Relaxed structures from a DFT study of Ag on Mo's site at the 1/2⟨111⟩ 71° mixed dislocation in Mo (Im-3m)

They can include metastable forms and reference structures, such as a clean host or a free molecule. Learned potentials proposed many of the starting structures, and made any amorphous part.

The defect in the dipole's cell (AgMo608), relaxed in PBEsol with the first 426 atoms held:
609
Lattice="37.2058 0 -0.4518 1.2365 31.0146 0.4354 0 0 8.1315" pbc="T T T"
Mo 36.503 13.11 -0.17
Mo 32.739 15.192 -0.154
Mo 25.064 1.937 -0.149
Mo 32.927 1.933 -0.083
Mo 28.993 4.07 -0.117
Mo 36.82 4.25 -0.085
Mo 21.181 4.267 -0.144
Mo 25.13 6.333 -0.12
Mo 32.86 6.316 -0.112
Mo 17.371 6.608 -0.111
Mo 28.992 8.49 -0.117
Mo 36.648 8.634 -0.127
Mo 21.357 8.67 -0.1
Mo 32.789 10.741 -0.128
Mo 25.204 10.775 -0.101
Mo 28.992 12.929 -0.115
Mo 21.506 13.174 -0.055
Mo 25.257 15.262 -0.067
Mo 13.905 9.036 0.001
Mo 17.725 11.089 -0.047
Mo 21.602 17.72 0.013
Mo 25.364 19.785 -0.009
Mo 10.41 11.468 0.111
Mo 25.914 24.302 0.098
Mo 22.092 26.64 0.133
Mo 6.924 9.01 0.228
Mo 2.95 15.581 0.2
Mo 26.207 28.594 0.22
Mo 22.271 30.952 0.219
Mo 3.434 6.584 0.337
Mo 3.089 11.046 0.273
Mo 30.236 26.26 0.323
Mo 30.23 30.675 0.32
Mo 3.693 2.279 0.429
Mo 7.634 4.643 0.438
Mo 34.261 28.602 0.422
Mo 38.205 30.953 0.424
Mo 34.562 24.32 0.545
Mo 11.747 2.535 0.604
Mo 19.779 2.158 0.719
Mo 15.888 4.507 0.737
Mo 11.963 6.821 0.708
Mo 35.222 15.301 0.719
Mo 35.098 19.82 0.652
Mo 31.366 21.813 0.748
Mo 27.685 1.873 0.775
Mo 35.569 2.031 0.842
Mo 31.592 4.093 0.797
Mo 23.794 4.17 0.767
Mo 27.705 6.286 0.785
Mo 35.445 6.386 0.794
Mo 19.969 6.503 0.786
Mo 31.546 8.502 0.784
Mo 23.896 8.584 0.795
Mo 16.336 8.886 0.841
Mo 27.727 10.72 0.792
Mo 35.31 10.815 0.764
Mo 20.198 10.967 0.831
Mo 31.505 12.939 0.774
Mo 23.987 13.062 0.827
Mo 27.742 15.172 0.808
Mo 31.481 17.376 0.753
Mo 27.792 19.628 0.838
Mo 20.321 15.509 0.894
Mo 24.059 17.587 0.887
Mo 24.305 22.133 0.948
Mo 9.275 9.206 1.041
Mo 12.848 11.391 0.952
Mo 1.182 26.657 0.961
Mo 5.542 11.198 1.137
Mo 1.664 17.777 1.082
Mo 28.678 24.198 1.081
Mo 24.753 26.512 1.052
Mo 20.862 28.861 1.069
Mo 24.936 30.825 1.146
Mo 6.079 6.699 1.244
Mo 1.978 8.735 1.219
Mo 1.771 13.242 1.159
Mo 28.894 28.484 1.185
Mo 2.253 4.361 1.279
Mo 32.871 30.719 1.268
Mo 2.436 0.066 1.365
Mo 6.379 2.417 1.367
Mo 33.007 26.376 1.351
Mo 36.948 28.74 1.36
Mo 10.405 4.759 1.465
Mo 37.551 19.973 1.516
Mo 37.207 24.435 1.452
Mo 18.37 0.067 1.57
Mo 22.428 2.039 1.639
Mo 14.434 2.425 1.569
Mo 37.691 15.438 1.589
Mo 33.953 17.482 1.607
Mo 33.717 22.009 1.561
Mo 30.302 1.872 1.702
Mo 26.396 4.1 1.68
Mo 34.199 4.157 1.712
Mo 18.549 4.379 1.656
Mo 30.28 6.28 1.691
Mo 22.553 6.41 1.687
Mo 14.726 6.717 1.691
Mo 26.442 8.519 1.693
Mo 34.1 8.553 1.686
Mo 18.83 8.77 1.719
Mo 30.258 10.707 1.687
Mo 22.694 10.862 1.719
Mo 26.483 12.975 1.71
Mo 34.012 13.005 1.66
Mo 30.241 15.144 1.683
Mo 30.231 19.551 1.678
Mo 15.277 11.234 1.798
Mo 19.039 13.299 1.776
Mo 22.786 15.382 1.77
Mo 26.517 17.452 1.752
Mo 22.916 19.93 1.836
Mo 26.736 21.983 1.788
Mo 11.562 9.219 1.891
Mo 23.269 24.411 1.9
Mo 7.973 11.368 1.982
Mo 4.231 13.387 2.03
Mo 27.464 26.366 2.005
Mo 23.527 28.731 1.992
Mo 0.83 6.478 2.149
Mo 4.482 8.855 2.097
Mo 0.609 10.919 2.105
Mo 27.591 30.718 2.084
Mo 1.02 2.149 2.216
Mo 4.919 4.491 2.198
Mo 8.834 6.815 2.218
Mo 31.571 28.487 2.169
Mo 35.532 30.827 2.206
Mo 9.07 2.532 2.331
Mo 31.807 24.203 2.282
Mo 35.722 26.528 2.302
Mo 36.159 22.164 2.403
Mo 17.114 2.289 2.507
Mo 13.177 4.653 2.495
Mo 36.503 13.11 2.54
Mo 36.41 17.632 2.47
Mo 32.668 19.651 2.517
Mo 25.064 1.937 2.562
Mo 32.927 1.933 2.628
Mo 28.993 4.07 2.593
Mo 36.82 4.25 2.625
Mo 21.181 4.267 2.567
Mo 25.13 6.333 2.59
Mo 32.86 6.316 2.599
Mo 17.371 6.608 2.6
Mo 28.992 8.49 2.594
Mo 36.648 8.634 2.584
Mo 21.357 8.67 2.61
Mo 32.789 10.741 2.583
Mo 25.204 10.775 2.61
Mo 28.992 12.929 2.596
Mo 32.739 15.192 2.556
Mo 25.257 15.262 2.644
Mo 28.991 17.365 2.607
Mo 29.079 21.8 2.609
Mo 13.905 9.036 2.712
Mo 17.725 11.089 2.663
Mo 21.506 13.174 2.656
Mo 21.602 17.72 2.723
Mo 25.364 19.785 2.702
Mo 2.414 28.87 2.735
Mo 10.41 11.467 2.822
Mo 25.915 24.302 2.808
Mo 22.092 26.64 2.843
Mo 6.924 9.01 2.939
Mo 2.95 15.581 2.911
Mo 26.207 28.594 2.931
Mo 22.271 30.952 2.93
Mo 3.434 6.584 3.047
Mo 3.089 11.046 2.983
Mo 30.236 26.26 3.034
Mo 30.23 30.675 3.031
Mo 3.693 2.279 3.139
Mo 7.634 4.643 3.148
Mo 34.261 28.602 3.132
Mo 38.205 30.953 3.135
Mo 11.747 2.535 3.315
Mo 34.562 24.32 3.256
Mo 19.779 2.158 3.43
Mo 15.888 4.507 3.448
Mo 11.963 6.821 3.419
Mo 35.222 15.301 3.429
Mo 35.098 19.82 3.363
Mo 27.685 1.873 3.485
Mo 31.592 4.093 3.508
Mo 23.794 4.17 3.477
Mo 27.705 6.286 3.495
Mo 35.445 6.386 3.505
Mo 19.969 6.503 3.497
Mo 31.546 8.502 3.495
Mo 23.896 8.584 3.505
Mo 27.727 10.72 3.502
Mo 35.31 10.815 3.475
Mo 20.198 10.967 3.542
Mo 31.505 12.939 3.485
Mo 23.987 13.062 3.537
Mo 27.742 15.172 3.518
Mo 31.481 17.376 3.464
Mo 27.792 19.628 3.548
Mo 31.366 21.813 3.458
Mo 35.569 2.031 3.553
Mo 16.336 8.886 3.552
Mo 20.321 15.509 3.605
Mo 24.059 17.587 3.598
Mo 12.848 11.391 3.662
Mo 24.305 22.133 3.658
Mo 1.182 26.657 3.671
Mo 9.274 9.205 3.752
Mo 5.542 11.198 3.848
Mo 1.664 17.777 3.792
Mo 28.677 24.197 3.791
Mo 24.753 26.512 3.762
Mo 20.862 28.861 3.78
Mo 1.978 8.735 3.929
Mo 1.771 13.242 3.869
Mo 28.894 28.484 3.895
Mo 24.936 30.825 3.857
Mo 2.253 4.361 3.99
Mo 6.079 6.699 3.954
Mo 32.871 30.719 3.978
Mo 2.436 0.066 4.075
Mo 6.379 2.417 4.078
Mo 33.007 26.376 4.062
Mo 36.948 28.74 4.071
Mo 10.405 4.759 4.176
Mo 37.551 19.973 4.227
Mo 37.207 24.435 4.163
Mo 18.37 0.067 4.28
Mo 22.428 2.039 4.349
Mo 14.434 2.425 4.279
Mo 37.691 15.438 4.299
Mo 33.953 17.482 4.318
Mo 33.717 22.009 4.271
Mo 30.302 1.872 4.413
Mo 26.396 4.1 4.39
Mo 34.199 4.157 4.423
Mo 18.549 4.379 4.367
Mo 30.28 6.28 4.402
Mo 22.553 6.41 4.398
Mo 14.726 6.717 4.402
Mo 26.442 8.519 4.404
Mo 34.1 8.553 4.396
Mo 18.83 8.77 4.429
Mo 30.258 10.707 4.397
Mo 22.694 10.862 4.429
Mo 26.483 12.975 4.42
Mo 34.012 13.005 4.37
Mo 30.241 15.144 4.393
Mo 30.231 19.551 4.388
Mo 15.277 11.234 4.509
Mo 19.039 13.299 4.487
Mo 22.786 15.382 4.48
Mo 26.517 17.452 4.462
Mo 22.916 19.93 4.547
Mo 26.736 21.983 4.498
Mo 11.562 9.219 4.602
Mo 23.269 24.411 4.61
Mo 7.973 11.368 4.693
Mo 4.231 13.387 4.741
Mo 27.464 26.366 4.715
Mo 23.527 28.731 4.703
Mo 4.482 8.855 4.808
Mo 0.609 10.919 4.816
Mo 27.591 30.718 4.794
Mo 1.02 2.149 4.926
Mo 4.919 4.491 4.909
Mo 0.83 6.478 4.86
Mo 8.834 6.815 4.928
Mo 31.571 28.487 4.879
Mo 35.532 30.827 4.917
Mo 9.07 2.532 5.041
Mo 31.806 24.204 4.992
Mo 35.722 26.528 5.012
Mo 36.159 22.164 5.113
Mo 17.114 2.289 5.218
Mo 13.177 4.653 5.205
Mo 36.41 17.632 5.18
Mo 32.668 19.651 5.228
Mo 25.064 1.937 5.272
Mo 32.927 1.933 5.338
Mo 28.993 4.07 5.304
Mo 36.82 4.25 5.336
Mo 21.181 4.267 5.277
Mo 25.13 6.333 5.301
Mo 32.86 6.316 5.309
Mo 17.371 6.608 5.31
Mo 28.992 8.49 5.304
Mo 36.648 8.634 5.294
Mo 21.357 8.67 5.321
Mo 32.788 10.741 5.293
Mo 25.204 10.775 5.32
Mo 28.992 12.929 5.307
Mo 36.503 13.11 5.251
Mo 32.739 15.192 5.267
Mo 28.991 17.365 5.318
Mo 29.079 21.8 5.319
Mo 13.905 9.036 5.422
Mo 17.725 11.089 5.374
Mo 21.506 13.174 5.366
Mo 25.257 15.262 5.354
Mo 21.602 17.721 5.434
Mo 25.364 19.785 5.412
Mo 2.414 28.87 5.445
Mo 10.41 11.467 5.532
Mo 25.914 24.302 5.519
Mo 6.924 9.01 5.649
Mo 2.95 15.581 5.621
Mo 22.092 26.64 5.554
Mo 26.207 28.594 5.641
Mo 22.271 30.952 5.64
Mo 3.089 11.046 5.694
Mo 30.235 26.26 5.744
Mo 30.23 30.675 5.741
Mo 3.693 2.279 5.85
Mo 3.434 6.584 5.758
Mo 34.261 28.602 5.843
Mo 38.205 30.953 5.845
Mo 7.634 4.642 5.859
Mo 11.747 2.535 6.025
Mo 34.561 24.32 5.966
Mo 19.779 2.158 6.14
Mo 11.963 6.821 6.129
Mo 35.222 15.301 6.14
Mo 35.098 19.82 6.073
Mo 27.685 1.873 6.196
Mo 31.592 4.093 6.218
Mo 23.794 4.17 6.188
Mo 15.888 4.507 6.158
Mo 27.705 6.286 6.206
Mo 35.445 6.386 6.215
Mo 19.969 6.503 6.207
Mo 31.546 8.502 6.205
Mo 23.896 8.584 6.216
Mo 27.727 10.72 6.213
Mo 35.31 10.815 6.185
Mo 31.505 12.939 6.195
Mo 23.987 13.062 6.248
Mo 27.742 15.172 6.229
Mo 31.481 17.376 6.174
Mo 31.366 21.813 6.169
Mo 35.569 2.031 6.263
Mo 16.336 8.886 6.262
Mo 20.198 10.967 6.252
Mo 20.321 15.509 6.315
Mo 24.059 17.587 6.308
Mo 27.792 19.628 6.259
Mo 12.848 11.39 6.373
Mo 24.305 22.133 6.369
Mo 1.182 26.657 6.382
Mo 9.274 9.206 6.463
Mo 1.664 17.777 6.503
Mo 28.677 24.197 6.502
Mo 24.753 26.512 6.473
Mo 20.862 28.861 6.49
Mo 1.978 8.735 6.64
Mo 5.542 11.198 6.558
Mo 1.771 13.242 6.58
Mo 28.894 28.484 6.606
Mo 24.936 30.826 6.567
Mo 2.253 4.361 6.7
Mo 6.079 6.699 6.665
Mo 32.871 30.719 6.689
Mo 2.436 0.066 6.786
Mo 6.379 2.417 6.789
Mo 33.007 26.376 6.772
Mo 36.948 28.74 6.781
Mo 10.405 4.758 6.887
Mo 37.551 19.973 6.937
Mo 37.207 24.435 6.873
Mo 18.37 0.067 6.991
Mo 14.434 2.425 6.99
Mo 37.691 15.438 7.009
Mo 33.953 17.482 7.028
Mo 33.717 22.009 6.981
Mo 30.302 1.872 7.124
Mo 22.428 2.039 7.06
Mo 26.396 4.1 7.101
Mo 34.199 4.157 7.134
Mo 18.549 4.379 7.078
Mo 30.28 6.28 7.113
Mo 22.553 6.41 7.109
Mo 14.726 6.717 7.113
Mo 26.442 8.519 7.115
Mo 34.1 8.553 7.107
Mo 18.83 8.77 7.14
Mo 30.258 10.707 7.108
Mo 22.694 10.862 7.14
Mo 26.483 12.975 7.131
Mo 34.012 13.005 7.081
Mo 30.241 15.144 7.104
Mo 30.231 19.551 7.098
Mo 15.277 11.234 7.22
Mo 19.039 13.299 7.198
Mo 22.786 15.382 7.191
Mo 26.517 17.452 7.172
Mo 26.736 21.983 7.208
Mo 11.562 9.219 7.313
Mo 22.916 19.93 7.257
Mo 23.269 24.411 7.32
Mo 7.973 11.368 7.404
Mo 27.464 26.366 7.425
Mo 23.527 28.731 7.413
Mo 4.482 8.855 7.519
Mo 0.609 10.919 7.527
Mo 4.231 13.387 7.452
Mo 27.591 30.718 7.504
Mo 1.02 2.149 7.637
Mo 4.919 4.491 7.62
Mo 0.83 6.478 7.571
Mo 8.834 6.815 7.639
Mo 31.571 28.487 7.589
Mo 35.532 30.827 7.627
Mo 31.807 24.204 7.702
Mo 35.722 26.528 7.722
Mo 9.07 2.532 7.752
Mo 36.159 22.164 7.823
Mo 17.114 2.289 7.929
Mo 13.177 4.653 7.916
Mo 36.41 17.632 7.89
Mo 32.668 19.651 7.938
Mo 28.991 17.365 8.028
Mo 29.078 21.8 8.029
Mo 2.414 28.87 8.156
Mo 14.124 13.565 0.038
Mo 17.856 15.636 0.019
Mo 10.399 15.874 0.105
Mo 21.81 22.249 0.07
Mo 6.689 13.537 0.182
Mo 7.77 0.3 0.522
Mo 15.707 0.195 0.643
Mo 16.582 13.431 0.902
Mo 5.072 28.987 0.947
Mo 9.16 13.642 1.036
Mo 12.898 15.847 0.981
Mo 16.654 17.957 0.962
Mo 9.135 18.076 1.01
Mo 20.443 20.052 0.958
Mo 5.333 20.204 1.025
Mo 12.941 20.249 0.98
Mo 1.455 22.284 1.022
Mo 16.75 22.434 0.988
Mo 9.034 22.516 0.984
Mo 20.672 24.516 1.003
Mo 5.198 24.632 0.995
Mo 12.968 24.785 0.981
Mo 16.846 26.848 1.022
Mo 9.047 26.929 0.986
Mo 12.955 29.143 1.014
Mo 5.419 15.718 1.071
Mo 10.411 0.344 1.468
Mo 19.136 17.844 1.844
Mo 11.65 13.653 1.893
Mo 7.902 15.825 1.944
Mo 15.385 15.756 1.854
Mo 11.65 18.083 1.904
Mo 15.442 20.239 1.89
Mo 7.848 20.274 1.916
Mo 19.285 22.349 1.89
Mo 3.993 22.384 1.914
Ag 11.649 22.532 1.903
Mo 7.775 24.705 1.9
Mo 15.517 24.688 1.909
Mo 3.821 26.769 1.874
Mo 19.461 26.752 1.932
Mo 11.648 26.953 1.905
Mo 7.714 29.087 1.872
Mo 15.578 29.082 1.935
Mo 4.138 17.908 1.959
Mo 5.108 0.194 2.293
Mo 13.05 0.301 2.415
Mo 14.124 13.566 2.748
Mo 17.856 15.637 2.728
Mo 10.4 15.875 2.816
Mo 6.63 18.015 2.839
Mo 14.161 18.038 2.794
Mo 2.826 20.1 2.845
Mo 17.947 20.157 2.78
Mo 10.357 20.261 2.832
Mo 21.813 22.249 2.78
Mo 6.536 22.464 2.819
Mo 14.261 22.497 2.827
Mo 2.605 24.541 2.801
Mo 18.087 24.609 2.811
Mo 10.329 24.789 2.827
Mo 6.443 26.861 2.786
Mo 14.247 26.922 2.824
Mo 10.34 29.145 2.796
Mo 6.687 13.534 2.892
Mo 18.213 28.98 2.859
Mo 7.769 0.302 3.232
Mo 15.705 0.193 3.353
Mo 16.582 13.433 3.612
Mo 9.159 13.641 3.746
Mo 12.9 15.845 3.692
Mo 16.655 17.955 3.673
Mo 9.13 18.069 3.728
Mo 20.445 20.051 3.668
Mo 5.331 20.204 3.736
Mo 12.9 20.324 3.691
Mo 1.458 22.283 3.732
Mo 16.758 22.435 3.707
Mo 9.127 22.515 3.696
Mo 20.674 24.516 3.713
Mo 5.196 24.631 3.705
Mo 12.92 24.703 3.694
Mo 16.847 26.85 3.732
Mo 9.043 26.936 3.705
Mo 5.071 28.989 3.657
Mo 12.957 29.145 3.724
Mo 5.418 15.717 3.781
Mo 10.41 0.343 4.179
Mo 11.649 13.654 4.604
Mo 15.385 15.755 4.566
Mo 19.135 17.846 4.554
Mo 11.653 18.085 4.617
Mo 15.439 20.237 4.603
Mo 7.848 20.277 4.63
Mo 19.288 22.349 4.602
Mo 3.992 22.384 4.626
Mo 7.775 24.701 4.614
Mo 15.515 24.69 4.623
Mo 3.822 26.769 4.584
Mo 19.46 26.751 4.643
Mo 11.651 26.952 4.619
Mo 7.713 29.089 4.585
Mo 15.578 29.083 4.647
Mo 7.901 15.823 4.656
Mo 4.139 17.908 4.67
Mo 11.648 22.527 4.668
Mo 5.11 0.191 5.003
Mo 13.05 0.303 5.125
Mo 17.857 15.636 5.439
Mo 14.124 13.564 5.457
Mo 10.398 15.873 5.526
Mo 6.63 18.012 5.549
Mo 14.153 18.053 5.496
Mo 17.95 20.158 5.489
Mo 10.381 20.304 5.525
Mo 21.81 22.249 5.491
Mo 6.553 22.465 5.519
Mo 14.207 22.498 5.519
Mo 2.603 24.542 5.511
Mo 18.09 24.608 5.521
Mo 10.356 24.745 5.52
Mo 6.442 26.864 5.495
Mo 14.238 26.908 5.524
Mo 10.338 29.147 5.505
Mo 6.689 13.537 5.603
Mo 2.825 20.098 5.555
Mo 18.216 28.98 5.569
Mo 7.77 0.302 5.944
Mo 15.705 0.192 6.064
Mo 16.582 13.432 6.323
Mo 12.901 15.845 6.403
Mo 16.654 17.955 6.384
Mo 9.143 18.089 6.441
Mo 20.445 20.05 6.38
Mo 5.329 20.206 6.447
Mo 12.917 20.291 6.417
Mo 1.458 22.283 6.443
Mo 16.734 22.434 6.42
Mo 9.087 22.515 6.423
Mo 20.674 24.517 6.425
Mo 5.194 24.631 6.416
Mo 12.94 24.739 6.421
Mo 9.056 26.916 6.417
Mo 16.847 26.851 6.444
Mo 5.069 28.988 6.369
Mo 12.957 29.146 6.436
Mo 9.16 13.64 6.458
Mo 5.417 15.717 6.493
Mo 10.412 0.343 6.889
Mo 11.65 13.654 7.313
Mo 15.386 15.754 7.274
Mo 19.135 17.844 7.264
Mo 11.647 18.086 7.322
Mo 15.442 20.242 7.308
Mo 7.851 20.272 7.335
Mo 19.286 22.349 7.31
Mo 3.99 22.384 7.334
Mo 11.649 22.53 7.272
Mo 7.777 24.707 7.317
Mo 15.517 24.684 7.326
Mo 3.821 26.768 7.294
Mo 11.644 26.953 7.323
Mo 7.714 29.087 7.292
Mo 7.901 15.825 7.364
Mo 4.139 17.909 7.38
Mo 19.459 26.752 7.353
Mo 15.579 29.085 7.355
Mo 5.109 0.192 7.714
Mo 13.051 0.303 7.836
Mo 14.165 18.033 8.208
Mo 17.948 20.157 8.2
Mo 6.529 22.465 8.232
Mo 14.168 22.499 8.246
Mo 2.603 24.541 8.223
Mo 18.089 24.608 8.232
Mo 10.376 24.711 8.247
Mo 6.442 26.863 8.207
Mo 14.251 26.93 8.236
Mo 10.338 29.146 8.217
Mo 6.63 18.013 8.26
Mo 2.824 20.099 8.267
Mo 10.399 20.339 8.252
Mo 18.215 28.981 8.281

The host alone in the perfect supercell (Mo216), relaxed in PBEsol:
216
Lattice="20.444 0 -0.9035 11.4997 19.9182 0 0 0 8.1315" pbc="T T T"
Mo 0 0 0
Mo 7.667 0 0
Mo 15.333 0 0
Mo 3.833 2.213 0
Mo 11.5 2.213 0
Mo 19.166 2.213 0
Mo 7.667 4.426 0
Mo 15.333 4.426 0
Mo 3.833 6.639 0
Mo 11.5 6.639 0
Mo 19.166 6.639 0
Mo 7.667 8.852 0
Mo 15.333 8.852 0
Mo 22.999 8.852 0
Mo 11.5 11.066 0
Mo 19.166 11.066 0
Mo 7.666 13.279 0
Mo 15.333 13.279 0
Mo 23 13.279 0
Mo 11.5 15.492 0
Mo 19.166 15.492 0
Mo 26.833 15.492 0
Mo 15.333 17.705 0
Mo 23 17.705 0
Mo 2.556 0 0.903
Mo 10.222 0 0.904
Mo 17.889 0 0.904
Mo 6.389 2.213 0.903
Mo 14.055 2.213 0.903
Mo 2.556 4.426 0.903
Mo 10.222 4.426 0.904
Mo 17.889 4.426 0.903
Mo 6.389 6.639 0.903
Mo 14.055 6.639 0.903
Mo 21.722 6.639 0.904
Mo 10.222 8.852 0.903
Mo 17.889 8.852 0.903
Mo 6.389 11.066 0.904
Mo 14.055 11.066 0.904
Mo 21.722 11.066 0.904
Mo 10.222 13.279 0.903
Mo 17.889 13.279 0.904
Mo 25.555 13.279 0.904
Mo 14.055 15.492 0.903
Mo 21.722 15.492 0.903
Mo 10.222 17.705 0.904
Mo 17.889 17.705 0.904
Mo 25.555 17.705 0.903
Mo 5.111 0 1.807
Mo 12.777 0 1.807
Mo 1.278 2.213 1.807
Mo 8.944 2.213 1.807
Mo 16.611 2.213 1.807
Mo 5.111 4.426 1.807
Mo 12.777 4.426 1.807
Mo 20.444 4.426 1.807
Mo 8.944 6.639 1.807
Mo 16.611 6.639 1.807
Mo 5.111 8.852 1.807
Mo 12.777 8.852 1.807
Mo 20.444 8.852 1.807
Mo 8.944 11.066 1.807
Mo 16.611 11.066 1.807
Mo 24.277 11.066 1.807
Mo 12.777 13.279 1.807
Mo 20.444 13.279 1.807
Mo 8.944 15.492 1.807
Mo 16.611 15.492 1.807
Mo 24.277 15.492 1.807
Mo 12.777 17.705 1.807
Mo 20.444 17.705 1.807
Mo 28.11 17.705 1.807
Mo 0 0 2.711
Mo 7.667 0 2.711
Mo 15.333 0 2.711
Mo 3.833 2.213 2.711
Mo 11.5 2.213 2.711
Mo 19.166 2.213 2.711
Mo 7.667 4.426 2.711
Mo 15.333 4.426 2.711
Mo 3.833 6.639 2.711
Mo 11.5 6.639 2.711
Mo 19.166 6.639 2.711
Mo 7.667 8.852 2.711
Mo 15.333 8.852 2.711
Mo 22.999 8.852 2.711
Mo 11.5 11.066 2.711
Mo 19.166 11.066 2.711
Mo 7.666 13.279 2.711
Mo 15.333 13.279 2.711
Mo 23 13.279 2.711
Mo 11.5 15.492 2.711
Mo 19.166 15.492 2.711
Mo 26.833 15.492 2.711
Mo 15.333 17.705 2.711
Mo 23 17.705 2.711
Mo 2.556 0 3.614
Mo 10.222 0 3.614
Mo 17.889 0 3.614
Mo 6.389 2.213 3.614
Mo 14.055 2.213 3.614
Mo 2.556 4.426 3.614
Mo 10.222 4.426 3.614
Mo 17.889 4.426 3.614
Mo 6.389 6.639 3.614
Mo 14.055 6.639 3.614
Mo 21.722 6.639 3.614
Mo 10.222 8.852 3.614
Mo 17.889 8.852 3.614
Mo 6.389 11.066 3.614
Mo 14.055 11.066 3.614
Mo 21.722 11.066 3.614
Mo 10.222 13.279 3.614
Mo 17.889 13.279 3.614
Mo 25.555 13.279 3.614
Mo 14.055 15.492 3.614
Mo 21.722 15.492 3.614
Mo 10.222 17.705 3.614
Mo 17.889 17.705 3.614
Mo 25.555 17.705 3.614
Mo 5.111 0 4.518
Mo 12.777 0 4.518
Mo 1.278 2.213 4.518
Mo 8.944 2.213 4.518
Mo 16.611 2.213 4.518
Mo 5.111 4.426 4.518
Mo 12.777 4.426 4.518
Mo 20.444 4.426 4.518
Mo 8.944 6.639 4.518
Mo 16.611 6.639 4.518
Mo 5.111 8.852 4.518
Mo 12.777 8.852 4.518
Mo 20.444 8.852 4.518
Mo 8.944 11.066 4.518
Mo 16.611 11.066 4.518
Mo 24.277 11.066 4.518
Mo 12.777 13.279 4.518
Mo 20.444 13.279 4.518
Mo 8.944 15.492 4.518
Mo 16.611 15.492 4.518
Mo 24.277 15.492 4.518
Mo 12.777 17.705 4.518
Mo 20.444 17.705 4.518
Mo 28.11 17.705 4.518
Mo 0 0 5.421
Mo 7.667 0 5.421
Mo 15.333 0 5.421
Mo 3.833 2.213 5.421
Mo 11.5 2.213 5.421
Mo 19.166 2.213 5.421
Mo 7.667 4.426 5.421
Mo 15.333 4.426 5.421
Mo 3.833 6.639 5.421
Mo 11.5 6.639 5.421
Mo 19.166 6.639 5.421
Mo 7.667 8.852 5.421
Mo 15.333 8.852 5.421
Mo 22.999 8.852 5.421
Mo 11.5 11.066 5.421
Mo 19.166 11.066 5.421
Mo 7.666 13.279 5.421
Mo 15.333 13.279 5.421
Mo 23 13.279 5.421
Mo 11.5 15.492 5.421
Mo 19.166 15.492 5.421
Mo 26.833 15.492 5.421
Mo 15.333 17.705 5.421
Mo 23 17.705 5.421
Mo 2.556 0 6.324
Mo 10.222 0 6.324
Mo 17.889 0 6.324
Mo 6.389 2.213 6.324
Mo 14.055 2.213 6.324
Mo 2.556 4.426 6.324
Mo 10.222 4.426 6.324
Mo 17.889 4.426 6.324
Mo 6.389 6.639 6.324
Mo 14.055 6.639 6.324
Mo 21.722 6.639 6.325
Mo 10.222 8.852 6.324
Mo 17.889 8.852 6.324
Mo 6.389 11.066 6.324
Mo 14.055 11.066 6.325
Mo 21.722 11.066 6.325
Mo 10.222 13.279 6.324
Mo 17.889 13.279 6.325
Mo 25.555 13.279 6.324
Mo 14.055 15.492 6.325
Mo 21.722 15.492 6.324
Mo 10.222 17.705 6.324
Mo 17.889 17.705 6.325
Mo 25.555 17.705 6.324
Mo 5.111 0 7.228
Mo 12.777 0 7.228
Mo 1.278 2.213 7.228
Mo 8.944 2.213 7.228
Mo 16.611 2.213 7.228
Mo 5.111 4.426 7.228
Mo 12.777 4.426 7.228
Mo 20.444 4.426 7.228
Mo 8.944 6.639 7.228
Mo 16.611 6.639 7.228
Mo 5.111 8.852 7.228
Mo 12.777 8.852 7.228
Mo 20.444 8.852 7.228
Mo 8.944 11.066 7.228
Mo 16.611 11.066 7.228
Mo 24.277 11.066 7.228
Mo 12.777 13.279 7.228
Mo 20.444 13.279 7.228
Mo 8.944 15.492 7.228
Mo 16.611 15.492 7.228
Mo 24.277 15.492 7.228
Mo 12.777 17.705 7.228
Mo 20.444 17.705 7.228
Mo 28.11 17.705 7.228
